Relaxed surfaces of NdPO4 (P6222)

Miller indices refer to the conventional cell with roughly a = 7.0 Å, c = 6.4 Å. A slab's termination, or an adsorbate's site, needn't be the most stable one. Unless it was free, the lattice is the bulk crystal's, which may come from another functional.

A (10-10) slab (6 Nd, 24 O and 6 P atoms), relaxed in r2SCAN with the first 16 atoms held:
36
Lattice="6.3573 0 0 0 7.1302 0 0 0 26.805" pbc="T T F"
O 4.123 2.695 11.178
O 2.234 4.435 11.178
Nd 0 3.565 12.024
P 3.179 3.565 12.024
O 2.234 2.695 12.87
O 4.123 4.435 12.87
O 6.242 2.08 13.935
O 0.115 5.05 13.935
O 4.354 0.615 14.781
O 2.004 6.515 14.781
Nd 2.119 1.783 15.112
P 5.298 1.783 15.112
P 1.06 5.348 15.112
Nd 4.238 5.348 15.112
O 4.354 2.95 15.442
O 2.004 4.18 15.442
O 6.271 1.623 7.809
O 0.086 5.508 7.809
O 1.987 2.946 8.586
O 4.37 4.184 8.586
P 0.991 1.788 8.868
P 5.366 5.342 8.868
O 1.962 0.583 9.021
Nd 4.245 1.815 8.999
Nd 2.112 5.315 8.999
O 4.395 6.547 9.021
O 0.205 2.031 10.188
O 6.152 5.099 10.188
O 6.253 1.485 16.289
O 0.105 5.645 16.289
O 2.366 0.993 17.34
O 3.991 6.137 17.34
Nd 0 0 18.071
P 3.179 0 18.236
O 4.303 0.676 19.042
O 2.054 6.454 19.042

A (10-11) slab (18 Nd, 72 O and 18 P atoms), relaxed in r2SCAN with the first 38 atoms held:
108
Lattice="9.5528 0 0 4.2307 13.2302 0 0 0 28.8083" pbc="T T F"
Nd 2.9 5.009 12.189
Nd 9.792 11.625 12.189
O 0.886 1.019 12.771
O 7.778 7.634 12.771
Nd 8.382 5.293 12.928
Nd 5.721 11.908 12.928
O 7.27 0.02 13.139
O 4.609 6.635 13.139
O 9.139 3.014 13.245
O 6.478 9.629 13.245
O 2.143 3.104 13.48
O 9.034 9.719 13.48
O 10.74 5.921 13.64
O 8.079 12.536 13.64
P 0.865 2.269 13.666
P 7.756 8.884 13.666
O 4.165 4.58 14.353
P 5.016 5.86 14.404
O 11.057 11.195 14.353
P 11.907 12.475 14.404
O 6.516 5.526 14.455
O 13.407 12.141 14.455
P 10.497 6.144 15.142
P 7.836 12.759 15.142
O 0.843 1.94 15.168
O 7.735 8.555 15.168
O 8.997 5.861 15.329
O 6.336 12.476 15.329
O 4.012 0.951 15.563
O 10.903 7.566 15.563
O 7.433 0.085 15.669
O 4.772 6.701 15.669
Nd 2.98 3.12 15.881
Nd 9.872 9.735 15.881
O 1.795 5.227 16.037
O 8.687 11.843 16.037
Nd 0.239 0.096 16.619
Nd 7.131 6.711 16.619
O 3.47 5.823 8.291
O 10.479 12.548 8.264
O 5.722 1.858 8.444
Nd 8.043 3.14 8.477
Nd 4.085 3.75 8.637
O 9.954 4.49 8.627
O 8.497 10.593 8.617
O 11.837 8.05 8.679
O 6.293 4.645 8.947
Nd 10.906 10.2 8.876
P 6.393 0.568 9.068
O 7.924 0.999 9.074
O 3.705 10.856 9.121
P 3.413 7.137 9.16
O 4.783 7.792 9.17
P 10.418 3.966 9.992
P 8.098 10.26 10.045
O 9.705 2.599 10.082
O 2.378 3.671 10.099
O 7.125 9.117 10.155
P 6.273 4.538 10.51
O 6.073 0.429 10.571
O 3.18 6.697 10.648
P 3.699 11.145 10.596
O 9.503 9.849 10.676
O 7.321 3.452 10.834
O 4.846 4.085 10.849
O 11.752 11.078 10.998
O 7.667 11.451 10.973
O 4.261 12.533 11.025
O 10.104 4.884 11.17
O 6.68 5.802 11.215
Nd 5.567 8.075 11.364
Nd 8.357 1.231 11.476
O 4.499 10.202 11.522
O 11.961 9.317 17.223
Nd 5.776 0.262 17.318
Nd 3.128 7.04 17.425
O 1.997 1.64 17.615
O 10.654 11.287 17.648
O 3.777 4.618 17.652
O 8.883 8.129 17.804
O 13.201 11.424 17.808
O 6.28 4.769 17.936
O 5.044 2.539 17.982
O 5.637 7.731 18.139
P 11.931 10.56 18.103
O 8.121 1.116 18.219
O 8.586 5.719 18.198
P 5.003 4.056 18.345
O 3.861 0.265 18.733
O 10.838 6.754 18.664
P 2.407 0.794 18.834
P 9.365 6.998 18.754
O 5.682 12.819 18.783
O 3.723 7.52 19.635
P 5.2 7.874 19.636
O 11.984 10.357 19.607
O 6.342 0.347 19.711
P 7.748 1.089 19.725
O 4.948 4.085 19.895
O 2.433 1.58 20.15
Nd 7.388 5.191 20.055
O 5.425 9.332 20.121
Nd 4.414 11.354 20.067
O 8.856 7.015 20.199
Nd 4.76 1.835 20.331
O 7.383 2.491 20.293
O 6.005 6.877 20.494
O 8.713 0.274 20.562

A (10-12) slab (12 Nd, 48 O and 12 P atoms), relaxed in r2SCAN with the first 30 atoms held:
72
Lattice="7.1302 0 0 0 13.8902 0 0 0 26.4519" pbc="T T F"
P 5.348 3.23 11.342
Nd 1.783 10.175 11.342
O 6.515 10.522 11.293
O 0.87 5.761 11.361
O 4.18 9.934 11.596
Nd 3.565 0 11.813
P 0 6.945 11.813
O 4.18 3.956 12.03
O 6.515 3.368 12.333
Nd 1.783 3.715 12.284
O 0.87 8.129 12.265
P 5.348 10.66 12.284
O 5.05 12.138 12.585
O 2.08 12.244 12.79
O 6.26 6.625 13.04
O 2.695 1.775 13.412
O 5.645 10.046 13.662
O 1.485 10.152 13.867
O 2.95 5.032 14.119
O 4.435 0.271 14.187
Nd 5.348 4.685 14.168
P 1.783 11.63 14.168
O 0.615 4.444 14.422
P 3.565 1.455 14.639
Nd 0 8.4 14.639
O 0.615 12.356 14.856
O 4.435 2.639 15.091
P 1.783 5.17 15.11
Nd 5.348 12.115 15.11
O 2.95 11.768 15.159
O 3.842 13.342 7.873
O 1.603 6.907 8.129
O 5.696 7.19 8.111
O 2.994 2.132 8.624
O 4.57 11.034 8.605
O 0.428 1.721 8.744
Nd 5.163 1.292 8.759
P 1.803 8.157 8.861
O 0.782 9.229 9.03
P 3.993 12.378 9.041
Nd 6.798 5.561 9.053
Nd 5.396 9.018 9.31
P 1.692 2.285 9.429
O 3.024 8.438 9.651
O 1.443 3.785 9.769
O 5.572 3.789 9.924
O 2.768 12.136 9.982
O 4.973 13.214 9.98
O 6.251 7.278 10.619
O 1.942 1.63 10.837
O 5.034 1.735 11.104
O 1.469 6.665 15.348
O 5.507 6.77 15.615
O 2.686 1.122 15.833
O 2.006 4.611 16.528
O 1.408 9.076 16.472
O 6.333 10.154 16.47
O 5.008 4.615 16.683
O 6.589 13.853 16.801
P 5.257 6.115 17.023
Nd 1.831 13.273 17.142
Nd 3.233 2.839 17.399
P 0.428 9.912 17.411
O 4.347 13.061 17.422
P 5.368 0.243 17.591
O 3.993 6.679 17.708
Nd 1.598 7.108 17.693
O 6.559 6.267 17.828
O 1.005 11.256 17.847
O 2.131 1.209 18.341
O 5.168 1.493 18.323
O 0.277 8.948 18.579

A (21-30) slab (15 Nd, 60 O and 15 P atoms), relaxed in r2SCAN with the first 44 atoms held:
90
Lattice="6.3573 0 0 0 18.8648 0 0 0 29.2882" pbc="T T F"
O 6.242 5.397 12.123
O 2.004 8.221 12.206
O 4.123 16.042 12.193
P 1.06 9.432 12.275
Nd 4.238 9.432 12.275
O 2.004 10.644 12.345
O 4.123 2.823 12.358
O 6.242 13.467 12.428
O 4.354 11.806 12.748
O 2.234 4.468 12.928
Nd 0 3.369 13.442
P 3.179 3.369 13.442
Nd 2.119 12.801 13.442
P 5.298 12.801 13.442
O 0.115 16.274 13.4
O 0.115 9.328 13.484
O 2.234 2.27 13.957
O 4.354 13.796 14.137
O 4.123 3.914 14.526
O 6.242 12.135 14.457
O 2.004 14.958 14.539
P 1.06 16.17 14.609
Nd 4.238 16.17 14.609
O 4.123 9.561 14.692
O 2.004 17.382 14.679
O 6.242 1.34 14.762
O 4.354 18.543 15.081
O 2.234 11.205 15.262
O 0.115 4.146 15.734
Nd 2.119 0.674 15.776
P 5.298 0.674 15.776
Nd 0 10.106 15.776
P 3.179 10.106 15.776
O 0.115 16.066 15.818
O 2.234 9.007 16.291
O 4.354 1.669 16.471
O 6.242 0.007 16.791
O 2.004 2.831 16.873
P 1.06 4.042 16.943
Nd 4.238 4.042 16.943
O 4.123 10.652 16.86
O 2.004 5.254 17.013
O 4.123 16.298 17.026
O 6.242 8.077 17.096
O 0.138 18.644 7.758
O 4.228 17.376 7.997
P 5.359 18.165 8.668
O 0.001 2.901 8.829
Nd 2.183 18.195 8.881
O 4.555 0.446 9.377
O 2.029 1.514 9.675
O 6.155 17.364 9.759
P 1.052 2.713 9.903
Nd 4.322 2.693 10.015
O 2.053 3.89 10.02
O 0.157 6.603 10.047
O 4.354 14.829 10.109
O 4.435 5.084 10.339
O 2.333 16.442 10.408
P 5.432 6.083 10.98
P 3.301 15.39 11.046
O 0.051 9.544 11.129
O 0.251 2.506 11.219
Nd 2.158 6.008 11.154
Nd 0.017 15.507 11.163
O 4.45 7.16 11.536
O 2.294 14.345 11.583
O 4.356 6.417 17.412
O 2.418 18.119 17.642
O 0.236 10.98 17.987
Nd 0.042 16.911 18.007
P 5.297 7.41 18.094
O 0.102 3.936 18.152
Nd 2.117 7.421 18.154
P 3.251 16.907 18.182
O 2.138 15.975 18.685
O 4.357 8.413 18.798
O 6.231 6.739 19.124
Nd 4.228 10.699 19.181
O 4.356 17.291 19.183
O 3.987 4.061 19.306
O 1.851 9.473 19.294
P 1.046 10.816 19.315
O 2.175 11.847 19.48
O 2.367 5.933 19.977
Nd 6.348 4.755 20.325
O 6.278 10.837 20.365
P 3.173 4.691 20.485
O 2.045 3.786 21.011
O 4.296 5.054 21.473

A (0001) slab (6 Nd, 24 O and 6 P atoms), relaxed in r2SCAN with the first 15 atoms held:
36
Lattice="7.1302 0 0 -3.5651 6.175 0 0 0 28.2346" pbc="T T F"
O 2.08 1.911 11.998
O 1.485 4.264 11.998
Nd 3.565 0 12.114
O 5.05 1.911 12.229
O -1.485 4.264 12.229
P -1.783 3.087 13.173
O -0.615 2.757 14.117
O 4.18 3.418 14.117
Nd 1.783 3.087 14.233
O 2.695 0.846 14.348
O 0.87 5.329 14.348
P 3.565 0 15.292
O 4.435 0.846 16.236
O -0.87 5.329 16.236
Nd -1.783 3.087 16.352
O -0.963 2.635 7.964
Nd 1.113 2.949 7.988
O 2.58 1.025 8.124
O 0.684 5.248 8.091
P 3.403 0.025 8.936
Nd 5.229 3.044 9.873
O -1.063 5.382 9.923
O 4.321 0.789 9.963
O 2.806 3.401 10.007
O 0.462 2.722 10.27
P 1.734 3.077 11.039
O 0.597 2.726 16.657
O 2.97 3.454 16.661
P 1.781 3.091 17.59
Nd 3.561 0.002 18.287
O 2.184 1.876 18.456
O 1.376 4.307 18.452
O 5.16 1.871 18.77
O -1.612 4.318 18.778
P 5.313 3.096 19.622
O 5.272 3.095 21.072

A (11-20) slab (9 Nd, 36 O and 9 P atoms), relaxed in r2SCAN with the first 22 atoms held:
54
Lattice="6.3573 0 0 0 12.3499 0 0 0 26.4708" pbc="T T F"
O 6.242 0.846 11.325
O 4.354 11.504 11.325
O 4.123 3.418 11.581
O 0.115 8.932 11.581
Nd 2.119 0 12.195
P 5.298 0 12.195
O 0.115 3.418 12.81
O 4.123 8.932 12.81
O 4.354 0.846 13.066
O 6.242 11.504 13.066
O 2.004 1.911 13.68
O 2.234 10.439 13.68
P 1.06 3.087 13.978
Nd 4.238 3.087 13.978
Nd 0 9.262 13.978
P 3.179 9.262 13.978
O 2.004 4.264 14.275
O 2.234 8.086 14.275
O 4.354 5.329 14.89
O 6.242 7.021 14.89
O 0.115 2.757 15.146
O 4.123 9.593 15.146
O 4.167 5.525 7.74
O 0.071 6.825 7.74
P 5.298 6.175 8.545
Nd 2.119 6.175 8.758
O 4.334 2.638 9.3
O 6.262 9.712 9.3
O 6.109 5.189 9.462
O 4.486 7.161 9.462
O 2.31 4.16 9.924
O 1.928 8.19 9.924
P 3.287 3.005 10.335
P 0.951 9.345 10.335
Nd 0.001 3.088 10.469
Nd 4.238 9.262 10.469
O 2.285 1.874 10.667
O 1.953 10.476 10.667
P 5.298 6.175 15.745
Nd 2.119 6.175 15.805
O 4 2.65 16.31
O 0.238 9.7 16.31
O 6.235 5.322 16.628
O 4.361 7.028 16.628
O 2.386 4.375 17.312
O 1.853 7.975 17.312
Nd 0.009 3.148 17.434
Nd 4.23 9.202 17.434
P 3.19 3.059 17.585
P 1.048 9.291 17.585
O 2.061 2.078 17.943
O 2.177 10.272 17.943
O 4.316 3.233 18.621
O 6.279 9.117 18.621
